Relaxed structures from a DFT study of these cases:
- Mo(CO)6 adsorbed on a full inhibitor layer of (dimethylamino)trimethylsilane (bound by SiMe3(NMe2) + H* → SiC3H9* + C2H7N; 2.8 per nm²), less one molecule per cell, on amorphous SiO2 with 4.1 OH per nm²
- the reaction Mo(CO)6 → Mo(CO)5* + CO at a full inhibitor layer of (dimethylamino)trimethylsilane (bound by SiMe3(NMe2) + H* → SiC3H9* + C2H7N; 2.8 per nm²), less one molecule per cell, on amorphous SiO2 with 4.1 OH per nm²
- the reaction Mo(CO)6 → Mo(CO)5* + CO at a full inhibitor layer of (dimethylamino)trimethylsilane (bound by SiMe3(NMe2) + H* → SiC3H9* + C2H7N; 2.8 per nm²) on amorphous SiO2 with 4.1 OH per nm²
- Mo(CO)6 adsorbed on a full inhibitor layer of (dimethylamino)trimethylsilane (bound by SiMe3(NMe2) + H* → SiC3H9* + C2H7N; 2.8 per nm²) on amorphous SiO2 with 4.1 OH per nm²

They can include metastable forms and reference structures, such as a clean host or a free molecule. Learned potentials proposed many of the starting structures, and made any amorphous part.

A slab (C18H44MoO66Si33), relaxed in r2SCAN+rVV10 with the first 34 atoms held:
162
Lattice="12.0481 0 0 -0.1842 12.0409 0 0 0 32.5" pbc="T T F"
H 6.495 8.504 6
H 1.397 2.37 6.221
H 5.891 4.253 6.189
H 11.44 11.547 6.236
O 0.269 11.591 6.618
O 0.771 2.226 6.933
O 8.161 3.645 7.092
H 10.633 4.226 7.212
Si 6.606 3.958 7.436
Si 6.571 8.685 7.449
Si 0.771 0.764 7.654
O 7.192 10.182 7.744
H 2.94 4.14 7.884
Si 9.444 3.98 8.027
O 5.941 2.668 8.148
O 7.549 7.546 8.092
O 5.076 8.57 8.086
O 2.237 0.405 8.21
O 6.488 5.182 8.481
O 9.145 0.083 8.704
O 11.695 0.874 8.784
O 9.067 5.368 8.81
O 3.884 10.753 8.875
O 9.703 2.679 8.951
Si 7.654 6.183 8.968
Si 7.948 10.878 9.001
Si 3.326 0.06 9.347
Si 10.2 1.178 9.301
Si 4.285 9.267 9.312
O 8.806 9.659 9.647
O 2.968 8.441 9.835
O 6.863 11.426 10.101
O 5.329 9.28 10.562
O 2.308 11.819 10.685
Si 3.008 4.298 9.329
O 3.024 5.895 9.453
O 4.472 1.161 9.662
Si 5.357 2.517 9.658
O 4.372 3.741 9.99
O 1.793 3.605 10.152
O 7.299 6.457 10.515
Si 2.856 7.018 10.571
O 6.547 2.643 10.758
O 10.335 1.098 10.91
Si 9.212 9.491 11.214
O 1.414 6.77 11.274
O 10.683 10.049 11.508
O 11.747 3.251 11.584
O 4.146 7.028 11.573
Si 1.315 3.314 11.677
O 9.022 7.971 11.702
Si 7.109 11.479 11.718
O 9.048 3.177 11.77
Si 10.454 2.356 11.941
Si 7.69 7.08 11.941
Si 4.982 8.392 11.911
Si 7.599 2.466 11.974
Si 2.002 0.294 12.129
O 7.893 0.881 12.075
O 8.196 10.37 12.096
O 1.995 1.927 12.213
O 0.312 11.853 12.387
O 6.423 7.962 12.522
O 1.734 4.571 12.645
Si 1.188 6.11 12.748
Si 11.387 10.653 12.833
O 5.904 11.222 12.773
O 4.007 9.237 12.877
O 8.009 5.958 13.041
O 2.759 11.603 13.229
O 10.688 1.849 13.449
O 7.05 2.879 13.442
O 11.735 6.088 13.359
O 0.211 9.401 13.377
O 1.945 7.206 13.696
Si 3.363 10.272 13.94
O 10.329 11.309 13.898
Si 1.139 8.482 14.343
Si 5.915 11.332 14.416
Si 10.184 0.757 14.532
Si 8.339 6.166 14.628
H 4.124 3.102 14.737
H 4.865 4.708 14.715
H 6.668 7.628 14.723
O 6.062 0.854 14.804
O 8.634 1.153 14.829
Si 7.232 1.962 14.785
O 9.729 6.999 14.755
Si 11.26 6.522 14.876
O 2.282 9.495 14.861
H 1.947 0.783 15.033
O 4.514 10.738 14.952
O 7.109 10.536 15.134
O 7.112 6.997 15.301
C 4.394 3.96 15.359
O 8.63 4.806 15.409
O 0.109 7.804 15.387
H 1.347 2.365 15.519
H 7.943 4.195 15.73
H 3.467 4.392 15.745
O 10.925 0.88 15.946
C 1.648 1.383 15.894
O 11.509 5.321 15.903
H 0.021 10.268 16.003
O 6.968 2.91 16.073
H 9.778 9.749 16.175
H 2.535 1.512 16.515
H 8.906 8.306 16.668
Si 0.255 0.562 16.813
Si 5.525 3.479 16.755
Si 7.444 10.285 16.761
C 9.041 9.364 16.881
C 0.293 10.762 16.933
H 5.908 8.35 17.052
H 6.407 5.757 17.223
H 1.329 10.499 17.162
H 4.638 1.215 17.277
O 2.799 7.697 17.277
H 8.672 0.43 17.363
H 10.17 3.039 17.406
H 1.477 3.622 17.385
H 5.094 9.879 17.425
H 6.915 0.509 17.531
C 6.032 9.33 17.517
Si 11.54 5.113 17.55
H 1.936 5.289 17.714
H 11.698 10.348 17.71
C 7.602 11.908 17.663
C 4.809 2.142 17.828
C 5.978 4.94 17.806
H 9.223 4.44 17.897
H 9.451 9.465 17.889
C 10.182 3.936 18.028
C 1.21 4.509 17.959
H -0.104 7.515 18.074
H 3.85 2.471 18.241
H 10.234 7.115 18.206
H 5.073 5.321 18.291
C 11.243 6.745 18.402
C 2.777 8.007 18.375
C 0.06 1.168 18.56
H 6.681 4.664 18.596
H 6.237 9.174 18.58
H 5.466 1.917 18.671
H 0.067 2.247 18.676
H 7.687 11.696 18.734
H 11.179 0.784 18.99
H 1.317 4.27 19.02
H 10.267 3.631 19.074
H 0.886 0.761 19.154
H 11.34 6.626 19.485
O 3.983 11.408 19.626
C 3.568 10.374 19.878
C 0.895 9.317 20.279
O 11.889 9.756 20.277
Mo 2.794 8.534 20.368
C 4.681 7.736 20.533
O 5.723 7.286 20.649
C 1.99 6.725 20.904
O 1.534 5.731 21.235
C 2.884 9.054 22.348
O 2.941 9.341 23.452

A slab (C18H44MoO66Si33), relaxed in r2SCAN+rVV10 with the first 34 atoms held:
162
Lattice="12.0481 0 0 -0.1842 12.0409 0 0 0 32.5" pbc="T T F"
H 6.495 8.504 6
H 1.397 2.37 6.221
H 5.891 4.253 6.189
H 11.44 11.547 6.236
O 0.269 11.591 6.618
O 0.771 2.226 6.933
O 8.161 3.645 7.092
H 10.633 4.226 7.212
Si 6.606 3.958 7.436
Si 6.571 8.685 7.449
Si 0.771 0.764 7.654
O 7.192 10.182 7.744
H 2.94 4.14 7.884
Si 9.444 3.98 8.027
O 5.941 2.668 8.148
O 7.549 7.546 8.092
O 5.076 8.57 8.086
O 2.237 0.405 8.21
O 6.488 5.182 8.481
O 9.145 0.083 8.704
O 11.695 0.874 8.784
O 9.067 5.368 8.81
O 3.884 10.753 8.875
O 9.703 2.679 8.951
Si 7.654 6.183 8.968
Si 7.948 10.878 9.001
Si 3.326 0.06 9.347
Si 10.2 1.178 9.301
Si 4.285 9.267 9.312
O 8.806 9.659 9.647
O 2.968 8.441 9.835
O 6.863 11.426 10.101
O 5.329 9.28 10.562
O 2.308 11.819 10.685
Si 3.011 4.297 9.329
O 3.021 5.893 9.455
O 4.471 1.162 9.663
Si 5.358 2.517 9.658
O 4.377 3.744 9.99
O 1.801 3.594 10.149
O 7.292 6.452 10.515
Si 2.852 7.017 10.572
O 6.549 2.64 10.757
O 10.337 1.097 10.91
Si 9.209 9.488 11.215
O 1.408 6.764 11.273
O 10.684 10.028 11.524
O 11.75 3.256 11.572
O 4.14 7.031 11.576
Si 1.318 3.308 11.672
O 9.013 7.968 11.698
Si 7.109 11.483 11.717
O 9.052 3.181 11.761
Si 10.458 2.361 11.934
Si 7.677 7.084 11.938
Si 4.975 8.397 11.911
Si 7.604 2.469 11.97
Si 1.998 0.283 12.132
O 7.897 0.884 12.08
O 8.193 10.372 12.095
O 1.984 1.916 12.213
O 0.312 11.83 12.388
O 6.418 7.974 12.518
O 1.742 4.564 12.639
Si 1.19 6.101 12.748
O 5.895 11.234 12.764
O 4.003 9.244 12.876
Si 11.379 10.642 12.85
O 7.987 5.974 13.053
O 2.747 11.598 13.245
O 10.697 1.863 13.444
O 7.063 2.894 13.439
O 11.742 6.062 13.374
O 0.186 9.394 13.432
O 1.945 7.203 13.687
Si 3.361 10.268 13.95
O 10.314 11.324 13.89
Si 1.139 8.463 14.365
Si 5.913 11.351 14.406
Si 10.197 0.773 14.531
Si 8.323 6.234 14.63
O 9.734 7.037 14.729
H 6.704 7.764 14.732
O 6.065 0.874 14.792
O 8.651 1.186 14.845
Si 7.238 1.979 14.783
H 4.104 3.22 14.768
H 4.873 4.814 14.79
H 1.812 1.182 14.865
Si 11.247 6.501 14.882
O 2.294 9.47 14.872
O 4.521 10.742 14.952
O 7.128 10.578 15.109
O 7.126 7.109 15.298
C 4.397 4.052 15.414
O 8.576 4.889 15.448
O 0.135 7.748 15.417
H 1.338 2.643 15.724
H 7.886 4.253 15.706
H 3.482 4.49 15.824
O 10.969 0.877 15.931
C 1.64 1.6 15.857
O 11.387 5.279 15.905
O 6.957 2.933 16.062
H 0.172 10.318 16.073
H 9.306 8.712 16.264
H 9.951 10.347 16.271
H 2.596 1.586 16.382
Si 7.553 10.391 16.723
Si 0.332 0.663 16.783
Si 5.536 3.509 16.778
C 9.249 9.676 16.764
C 0.492 10.882 16.946
O 3.41 7.265 16.999
H 1.557 10.693 17.099
H 10.191 2.759 17.183
H 6.338 8.276 17.233
H 8.563 0.633 17.346
H 4.611 1.251 17.292
H 6.406 5.787 17.271
H 5.267 9.686 17.295
H 6.81 0.521 17.537
Si 11.042 5.085 17.525
C 6.268 9.32 17.536
C 7.562 12.015 17.641
H 8.924 3.868 17.692
H 9.168 6.694 17.743
C 4.795 2.176 17.842
C 9.969 3.6 17.839
H 9.575 9.55 17.8
H -0.054 10.477 17.802
H 1.302 4.2 17.861
C 6.045 4.937 17.853
H 10.722 7.509 17.969
C 3.391 7.518 18.111
H 3.838 2.522 18.247
C 10.167 6.592 18.175
C 0.667 4.95 18.34
H 1.178 5.912 18.256
H 5.177 5.271 18.43
C 0.162 1.281 18.528
H 0.18 2.363 18.632
H 6.819 4.648 18.568
H 6.399 9.379 18.618
H 5.44 1.942 18.692
H 7.683 11.79 18.706
H 10.087 3.263 18.872
H 11.292 0.907 18.988
H 1.004 0.876 19.1
H 10.049 6.516 19.259
H 0.59 4.701 19.401
O 3.792 11.057 19.403
C 3.639 9.954 19.659
C 1.306 8.299 20.018
O 0.182 8.5 19.995
Mo 3.33 7.976 20.124
C 5.347 7.63 20.33
O 6.454 7.406 20.492
C 3.055 5.998 20.6
O 2.946 4.897 20.883
C 3.247 8.467 22.112
O 3.196 8.745 23.218

A slab (C18H44MoO66Si33), relaxed in r2SCAN+rVV10 with the first 34 atoms held:
162
Lattice="12.0481 0 0 -0.1842 12.0409 0 0 0 32.5" pbc="T T F"
H 6.495 8.504 6
H 1.397 2.37 6.221
H 5.891 4.253 6.189
H 11.44 11.547 6.236
O 0.269 11.591 6.618
O 0.771 2.226 6.933
O 8.161 3.645 7.092
H 10.633 4.226 7.212
Si 6.606 3.958 7.436
Si 6.571 8.685 7.449
Si 0.771 0.764 7.654
O 7.192 10.182 7.744
H 2.94 4.14 7.884
Si 9.444 3.98 8.027
O 5.941 2.668 8.148
O 7.549 7.546 8.092
O 5.076 8.57 8.086
O 2.237 0.405 8.21
O 6.488 5.182 8.481
O 9.145 0.083 8.704
O 11.695 0.874 8.784
O 9.067 5.368 8.81
O 3.884 10.753 8.875
O 9.703 2.679 8.951
Si 7.654 6.183 8.968
Si 7.948 10.878 9.001
Si 3.326 0.06 9.347
Si 10.2 1.178 9.301
Si 4.285 9.267 9.312
O 8.806 9.659 9.647
O 2.968 8.441 9.835
O 6.863 11.426 10.101
O 5.329 9.28 10.562
O 2.308 11.819 10.685
Si 3.008 4.298 9.329
O 3.023 5.894 9.453
O 4.472 1.161 9.663
Si 5.357 2.517 9.658
O 4.372 3.741 9.99
O 1.794 3.603 10.152
O 7.299 6.456 10.515
Si 2.856 7.017 10.571
O 6.546 2.643 10.759
O 10.335 1.097 10.909
Si 9.213 9.49 11.214
O 1.414 6.77 11.274
O 10.684 10.047 11.508
O 11.747 3.252 11.582
O 4.146 7.028 11.572
Si 1.315 3.314 11.677
O 9.023 7.971 11.702
Si 7.11 11.479 11.719
O 9.048 3.177 11.77
Si 10.454 2.356 11.94
Si 7.69 7.08 11.94
Si 4.982 8.392 11.911
Si 7.599 2.465 11.974
Si 2.002 0.293 12.129
O 7.894 0.881 12.075
O 8.197 10.37 12.096
O 1.993 1.926 12.214
O 0.313 11.85 12.388
O 6.424 7.962 12.521
O 1.733 4.57 12.645
Si 1.187 6.11 12.748
Si 11.387 10.651 12.835
O 5.906 11.221 12.775
O 4.008 9.235 12.878
O 8.009 5.959 13.042
O 2.76 11.601 13.228
O 10.69 1.849 13.447
O 7.052 2.877 13.444
O 11.734 6.088 13.358
O 0.208 9.398 13.381
O 1.945 7.205 13.696
Si 3.363 10.271 13.94
O 10.33 11.308 13.9
Si 1.139 8.48 14.346
Si 5.917 11.33 14.418
Si 10.189 0.758 14.532
Si 8.337 6.17 14.629
H 4.863 4.7 14.729
H 6.665 7.631 14.72
O 6.067 0.852 14.808
O 8.639 1.152 14.83
Si 7.237 1.96 14.786
H 4.116 3.097 14.766
O 9.728 7.001 14.756
Si 11.259 6.518 14.876
O 2.281 9.495 14.863
H 1.943 0.734 15.04
O 4.513 10.738 14.952
O 7.107 10.532 15.139
O 7.107 7 15.299
C 4.396 3.956 15.381
O 8.629 4.812 15.412
O 0.11 7.797 15.389
H 1.42 2.324 15.58
H 7.943 4.196 15.728
H 3.473 4.394 15.773
O 10.936 0.887 15.942
C 1.674 1.318 15.922
O 11.506 5.312 15.897
H -0.038 10.247 15.986
O 6.976 2.909 16.074
H 9.732 9.607 16.18
H 2.568 1.383 16.544
Si 0.25 0.529 16.819
Si 5.538 3.477 16.767
H 8.796 8.237 16.758
Si 7.428 10.28 16.77
C 8.986 9.297 16.913
C 0.238 10.724 16.924
H 5.818 8.407 17.053
H 6.406 5.763 17.228
H 1.264 10.43 17.162
H 4.677 1.206 17.29
O 2.759 7.686 17.292
H 8.734 0.39 17.358
H 10.182 3 17.383
H 1.474 3.602 17.397
H 5.063 9.961 17.443
H 6.982 0.536 17.525
Si 11.53 5.088 17.542
C 5.982 9.378 17.525
H 1.926 5.274 17.71
H 11.624 10.319 17.69
C 7.644 11.902 17.661
C 4.835 2.135 17.842
C 5.999 4.939 17.816
H 9.219 4.388 17.876
H 9.414 9.429 17.911
C 10.183 3.895 18.008
C 1.202 4.495 17.96
H 11.903 7.492 18.073
H 10.2 7.067 18.218
H 3.871 2.45 18.252
H 5.104 5.307 18.327
C 11.215 6.711 18.405
C 2.71 8.013 18.384
C 0.058 1.13 18.568
H 6.725 4.664 18.585
H 6.186 9.205 18.585
H 5.493 1.918 18.686
H 0.088 2.209 18.685
H 7.722 11.693 18.733
H 11.167 0.766 18.992
H 1.304 4.268 19.023
H 10.268 3.587 19.053
H 0.873 0.705 19.163
H 11.323 6.589 19.486
O 3.742 11.485 19.54
C 3.385 10.439 19.83
C 0.766 9.291 20.258
O 11.746 9.693 20.251
Mo 2.693 8.581 20.366
C 4.605 7.853 20.558
O 5.659 7.438 20.693
C 1.952 6.752 20.926
O 1.529 5.745 21.261
C 2.751 9.143 22.337
O 2.797 9.459 23.433

A slab (C12H44O60Si33), relaxed in r2SCAN+rVV10 with the first 34 atoms held:
149
Lattice="12.0481 0 0 -0.1842 12.0409 0 0 0 27.5" pbc="T T F"
H 6.495 8.504 6
H 1.397 2.37 6.221
H 5.891 4.253 6.189
H 11.44 11.547 6.235
O 0.269 11.591 6.618
O 0.771 2.226 6.933
O 8.161 3.645 7.092
H 10.633 4.226 7.212
Si 6.606 3.958 7.436
Si 6.571 8.685 7.449
Si 0.771 0.764 7.654
O 7.192 10.182 7.743
H 2.94 4.14 7.884
Si 9.444 3.98 8.027
O 5.941 2.668 8.148
O 7.549 7.546 8.092
O 5.076 8.57 8.086
O 2.237 0.405 8.21
O 6.488 5.182 8.481
O 9.145 0.083 8.704
O 11.695 0.874 8.784
O 9.067 5.368 8.81
O 3.884 10.753 8.875
O 9.703 2.679 8.951
Si 7.654 6.183 8.968
Si 7.948 10.878 9
Si 3.326 0.06 9.347
Si 10.2 1.178 9.301
Si 4.285 9.267 9.312
O 8.806 9.659 9.647
O 2.968 8.441 9.835
O 6.863 11.426 10.101
O 5.329 9.28 10.562
O 2.308 11.819 10.685
Si 3.007 4.299 9.329
O 3.024 5.895 9.454
O 4.472 1.161 9.663
Si 5.357 2.517 9.658
O 4.371 3.741 9.99
O 1.792 3.606 10.151
O 7.297 6.459 10.514
Si 2.856 7.018 10.571
O 6.545 2.646 10.76
O 10.334 1.098 10.91
Si 9.21 9.491 11.214
O 1.413 6.77 11.273
O 10.682 10.047 11.507
O 11.747 3.25 11.583
O 4.144 7.03 11.575
Si 1.315 3.314 11.675
O 9.02 7.971 11.704
Si 7.108 11.48 11.718
O 9.048 3.178 11.77
Si 10.453 2.356 11.941
Si 7.687 7.08 11.941
Si 4.981 8.394 11.912
Si 7.598 2.467 11.974
Si 1.999 0.296 12.127
O 7.892 0.882 12.073
O 8.195 10.372 12.097
O 1.998 1.928 12.211
O 0.305 11.864 12.373
O 6.421 7.961 12.524
O 1.733 4.571 12.645
Si 1.186 6.11 12.747
Si 11.39 10.658 12.826
O 5.902 11.223 12.773
O 4.005 9.24 12.877
O 8.007 5.954 13.036
O 2.744 11.599 13.234
O 10.688 1.85 13.449
O 7.053 2.878 13.446
O 11.733 6.087 13.359
O 0.229 9.413 13.361
O 1.942 7.204 13.697
Si 3.358 10.272 13.943
O 10.337 11.308 13.898
Si 1.139 8.488 14.335
Si 5.911 11.333 14.416
Si 10.189 0.756 14.532
Si 8.344 6.145 14.622
O 6.06 0.856 14.803
O 8.635 1.139 14.824
Si 7.238 1.955 14.784
H 4.145 3.161 14.776
H 4.912 4.754 14.777
O 9.725 6.993 14.752
H 6.666 7.597 14.756
Si 11.26 6.529 14.874
O 2.287 9.485 14.87
H 1.888 0.896 14.965
O 4.508 10.744 14.952
O 7.099 10.535 15.136
O 7.113 6.952 15.316
C 4.433 4.003 15.411
O 8.657 4.778 15.382
O 0.099 7.82 15.375
H 1.334 2.455 15.568
H 7.975 4.172 15.724
H 3.515 4.441 15.81
O 10.927 0.885 15.946
C 1.635 1.448 15.871
O 11.522 5.342 15.913
O 6.99 2.894 16.081
H 0.031 10.278 16.068
H 9.802 9.887 16.198
H 2.551 1.529 16.459
H 8.985 8.374 16.551
Si 0.27 0.603 16.807
Si 5.566 3.475 16.788
Si 7.444 10.288 16.763
C 9.068 9.415 16.853
H 5.93 8.338 17.034
C 0.338 10.81 16.966
H 1.384 10.564 17.161
H 4.636 1.217 17.271
H 6.524 5.709 17.295
H 8.649 0.444 17.36
H 10.209 3.072 17.415
H 6.893 0.506 17.532
H 1.55 3.76 17.471
C 6.059 9.302 17.526
H 5.111 9.842 17.479
Si 11.54 5.175 17.566
C 7.586 11.914 17.664
C 4.816 2.133 17.838
H 1.916 5.463 17.754
H 11.785 10.414 17.788
H 9.239 4.458 17.898
C 6.076 4.895 17.868
H 9.456 9.451 17.874
C 10.205 3.969 18.038
C 1.228 4.652 18.01
H 11.878 7.589 18.078
H 3.857 2.479 18.237
H 10.172 7.149 18.173
H 5.2 5.298 18.384
C 11.185 6.806 18.392
C 0.085 1.246 18.543
H 0.113 2.327 18.633
H 6.787 4.569 18.63
H 6.283 9.108 18.579
H 5.458 1.891 18.687
H 7.676 11.705 18.735
H 11.197 0.891 18.982
H 0.904 0.837 19.143
H 10.282 3.663 19.084
H 1.332 4.457 19.081
H 11.265 6.694 19.477

A slab (C12H44O60Si33), relaxed in r2SCAN+rVV10 with the first 34 atoms held:
149
Lattice="12.0481 0 0 -0.1842 12.0409 0 0 0 27.5" pbc="T T F"
H 6.495 8.504 6
H 1.397 2.37 6.221
H 5.891 4.253 6.189
H 11.44 11.547 6.235
O 0.269 11.591 6.618
O 0.771 2.226 6.933
O 8.161 3.645 7.092
H 10.633 4.226 7.212
Si 6.606 3.958 7.436
Si 6.571 8.685 7.449
Si 0.771 0.764 7.654
O 7.192 10.182 7.743
H 2.94 4.14 7.884
Si 9.444 3.98 8.027
O 5.941 2.668 8.148
O 7.549 7.546 8.092
O 5.076 8.57 8.086
O 2.237 0.405 8.21
O 6.488 5.182 8.481
O 9.145 0.083 8.704
O 11.695 0.874 8.784
O 9.067 5.368 8.81
O 3.884 10.753 8.875
O 9.703 2.679 8.951
Si 7.654 6.183 8.968
Si 7.948 10.878 9
Si 3.326 0.06 9.347
Si 10.2 1.178 9.301
Si 4.285 9.267 9.312
O 8.806 9.659 9.647
O 2.968 8.441 9.835
O 6.863 11.426 10.101
O 5.329 9.28 10.562
O 2.308 11.819 10.685
Si 3.009 4.295 9.328
O 3.023 5.892 9.46
O 4.47 1.161 9.661
Si 5.359 2.515 9.66
O 4.371 3.739 9.991
O 1.792 3.602 10.148
O 7.282 6.487 10.499
Si 2.856 7.02 10.571
O 6.539 2.633 10.768
O 10.338 1.1 10.908
Si 9.191 9.494 11.221
O 1.409 6.776 11.271
O 10.662 10.046 11.524
O 11.737 3.264 11.574
O 4.134 7.035 11.585
Si 1.305 3.309 11.668
O 9.016 7.974 11.722
Si 7.097 11.494 11.718
O 9.036 3.178 11.76
Si 10.443 2.364 11.934
Si 7.684 7.077 11.933
Si 4.989 8.392 11.918
Si 7.589 2.464 11.99
Si 1.989 0.29 12.126
O 7.91 0.883 12.078
O 8.163 10.363 12.099
O 1.98 1.924 12.211
O 0.295 11.856 12.364
O 6.415 7.924 12.537
O 1.725 4.567 12.64
Si 1.182 6.104 12.735
Si 11.375 10.664 12.836
O 5.868 11.279 12.753
O 8.035 5.878 12.935
O 4.023 9.246 12.888
O 2.717 11.59 13.244
O 11.722 6.078 13.345
O 10.699 1.86 13.439
O 0.209 9.418 13.389
O 7.033 2.88 13.451
O 1.921 7.193 13.703
Si 3.364 10.276 13.949
O 10.331 11.324 13.906
Si 1.129 8.484 14.34
Si 5.906 11.382 14.401
Si 10.194 0.777 14.532
Si 8.52 5.705 14.466
O 9.132 4.223 14.689
O 6.097 0.888 14.827
Si 7.268 2.015 14.831
O 9.685 6.8 14.82
O 8.654 1.159 14.852
Si 11.271 6.494 14.867
O 2.299 9.46 14.868
H 1.961 1.136 14.996
H 4.121 3.282 15.012
H 4.903 4.857 14.983
H 6.523 6.475 15.022
O 7.103 10.536 15.048
O 4.503 10.786 14.952
H 9.972 4.159 15.161
O 7.239 5.974 15.422
O 0.071 7.8 15.373
H 1.293 2.643 15.618
C 4.466 4.107 15.643
O 10.974 0.928 15.926
C 1.649 1.65 15.908
O 11.542 5.269 15.887
H 9.515 8.909 15.996
H 0.166 10.39 16.027
O 7.03 2.904 16.143
H 3.582 4.542 16.117
H 2.541 1.776 16.522
H 9.876 10.574 16.452
Si 7.471 10.158 16.633
C 9.262 9.708 16.694
Si 0.319 0.702 16.795
H 6.677 7.811 16.759
Si 5.672 3.477 16.921
H 5.33 8.954 16.931
C 0.493 10.922 16.919
H 1.559 10.731 17.055
H 4.588 1.256 17.242
C 6.373 8.763 17.194
H 10.216 2.959 17.344
H 7.921 0.468 17.428
H 9.11 4.309 17.557
Si 11.408 5.157 17.557
H 1.484 3.864 17.69
H 6.751 5.576 17.726
H 9.536 9.382 17.7
C 7.163 11.629 17.729
H 6.108 11.901 17.742
H -0.043 10.484 17.763
C 4.847 2.103 17.879
C 10.073 3.901 17.876
H 9.867 7.06 17.879
H 1.726 5.586 17.99
H 11.542 7.602 18.023
C 1.061 4.74 18.185
C 6.203 4.748 18.171
H 3.926 2.481 18.335
C 10.855 6.788 18.259
H 6.428 8.654 18.281
C 0.065 1.279 18.548
H 5.488 1.743 18.686
H 0.013 2.355 18.682
H 5.324 5.154 18.681
H 7.448 11.378 18.756
H 9.992 3.67 18.941
H 6.834 4.281 18.932
H 11.197 0.841 18.954
H 0.9 0.906 19.15
H 1.066 4.557 19.262
H 10.776 6.712 19.348

A slab (C18H44MoO66Si33), relaxed in r2SCAN+rVV10 with the first 34 atoms held:
162
Lattice="12.0481 0 0 -0.1842 12.0409 0 0 0 32.5" pbc="T T F"
H 6.495 8.504 6
H 1.397 2.37 6.221
H 5.891 4.253 6.189
H 11.44 11.547 6.236
O 0.269 11.591 6.618
O 0.771 2.226 6.933
O 8.161 3.645 7.092
H 10.633 4.226 7.212
Si 6.606 3.958 7.436
Si 6.571 8.685 7.449
Si 0.771 0.764 7.654
O 7.192 10.182 7.744
H 2.94 4.14 7.884
Si 9.444 3.98 8.027
O 5.941 2.668 8.148
O 7.549 7.546 8.092
O 5.076 8.57 8.086
O 2.237 0.405 8.21
O 6.488 5.182 8.481
O 9.145 0.083 8.704
O 11.695 0.874 8.784
O 9.067 5.368 8.81
O 3.884 10.753 8.875
O 9.703 2.679 8.951
Si 7.654 6.183 8.968
Si 7.948 10.878 9.001
Si 3.326 0.06 9.347
Si 10.2 1.178 9.301
Si 4.285 9.267 9.312
O 8.806 9.659 9.647
O 2.968 8.441 9.835
O 6.863 11.426 10.101
O 5.329 9.28 10.562
O 2.308 11.819 10.685
Si 3.006 4.304 9.328
O 2.978 5.897 9.49
O 4.461 1.17 9.663
Si 5.35 2.523 9.652
O 4.376 3.758 9.982
O 1.802 3.581 10.137
O 7.283 6.483 10.501
Si 2.834 7.032 10.599
O 6.543 2.644 10.738
O 10.347 1.115 10.906
Si 9.216 9.482 11.216
O 1.398 6.797 11.338
O 10.699 10.005 11.538
O 11.753 3.3 11.55
O 4.123 7.046 11.6
O 9.037 3.198 11.71
Si 1.321 3.322 11.663
O 9.014 7.965 11.716
Si 7.122 11.487 11.72
Si 10.452 2.405 11.9
Si 7.597 2.477 11.949
Si 7.668 7.087 11.937
Si 4.981 8.404 11.923
Si 1.995 0.304 12.121
O 7.902 0.894 12.051
O 8.223 10.388 12.093
O 1.995 1.935 12.214
O 0.294 11.889 12.33
O 6.42 7.971 12.516
O 1.769 4.573 12.632
Si 1.21 6.098 12.805
Si 11.39 10.696 12.826
O 5.94 11.207 12.798
O 3.99 9.257 12.883
O 7.962 5.898 12.967
O 2.704 11.588 13.255
O 10.713 1.909 13.401
O 7.033 2.9 13.399
O 0.292 9.504 13.407
O 11.804 5.99 13.523
O 1.938 7.231 13.742
O 10.344 11.381 13.874
Si 3.382 10.295 13.956
H 4.404 3.319 14.39
Si 1.129 8.512 14.364
Si 5.967 11.361 14.444
Si 10.19 0.839 14.485
O 9.267 4.26 14.526
H 5.236 4.866 14.457
Si 8.567 5.721 14.452
H 1.343 2.472 14.719
O 9.684 6.894 14.713
O 6.102 0.887 14.779
O 8.64 1.185 14.781
Si 7.252 2.034 14.774
C 4.627 4.171 15.039
Si 11.237 6.542 14.967
O 2.34 9.451 14.951
O 4.536 10.78 14.95
H 1.179 11.695 15.111
H 9.89 4.105 15.243
O 7.139 10.567 15.195
H 3.677 4.649 15.269
O 5.392 7.694 15.315
H 6.737 6.515 15.438
O 0.044 7.877 15.385
O 7.427 5.858 15.58
C 1.177 2.724 15.77
H 0.581 3.635 15.803
O 10.932 1.061 15.886
H 9.763 9.135 15.855
O 6.982 2.946 16.062
C 4.6 8.051 16.069
H 2.151 2.948 16.203
O 11.347 5.468 16.162
H 10.283 10.782 16.227
C 1.145 11.796 16.194
C 9.635 9.972 16.543
Si 0.367 1.277 16.594
Si 5.507 3.562 16.569
H 0.665 10.904 16.601
H 2.175 11.838 16.554
H 4.262 1.399 16.652
O 2.176 5.594 16.681
Si 7.846 10.424 16.71
C 2.4 6.712 16.81
H 9.974 2.961 17.228
H 7.218 8.062 17.186
Mo 3.018 8.59 17.198
H 8.487 0.751 17.347
H 8.675 4.145 17.311
C 4.526 2.186 17.36
H 9.977 9.646 17.529
H 6.792 0.339 17.622
H 6.304 5.707 17.646
H 9.103 7.022 17.604
C 7.09 9.025 17.681
C 7.629 12 17.678
H 3.606 2.584 17.797
C 9.628 3.852 17.756
Si 10.826 5.274 17.751
C 5.766 4.805 17.93
H 6.036 9.154 17.913
C 3.834 10.342 17.9
H 5.092 1.732 18.176
C 1.294 9.038 18.216
H 4.793 5.092 18.336
C 9.93 6.805 18.282
H 10.585 7.675 18.318
C 0.125 1.378 18.433
H 0.91 4.201 18.493
O 4.327 11.215 18.451
H 7.628 8.969 18.632
H 6.318 4.332 18.748
H 7.842 11.798 18.732
H 11.691 0.458 18.776
H 11.564 2.218 18.762
H 9.419 3.55 18.786
C 3.738 7.83 18.836
O 0.363 9.258 18.846
H 1.094 1.447 18.934
C 0.234 4.97 18.867
H 0.815 5.882 19.022
H 9.509 6.663 19.281
H 11.912 4.648 19.844
O 4.17 7.394 19.811
O 1.564 7.139 24.268
C 1.966 7.386 25.29
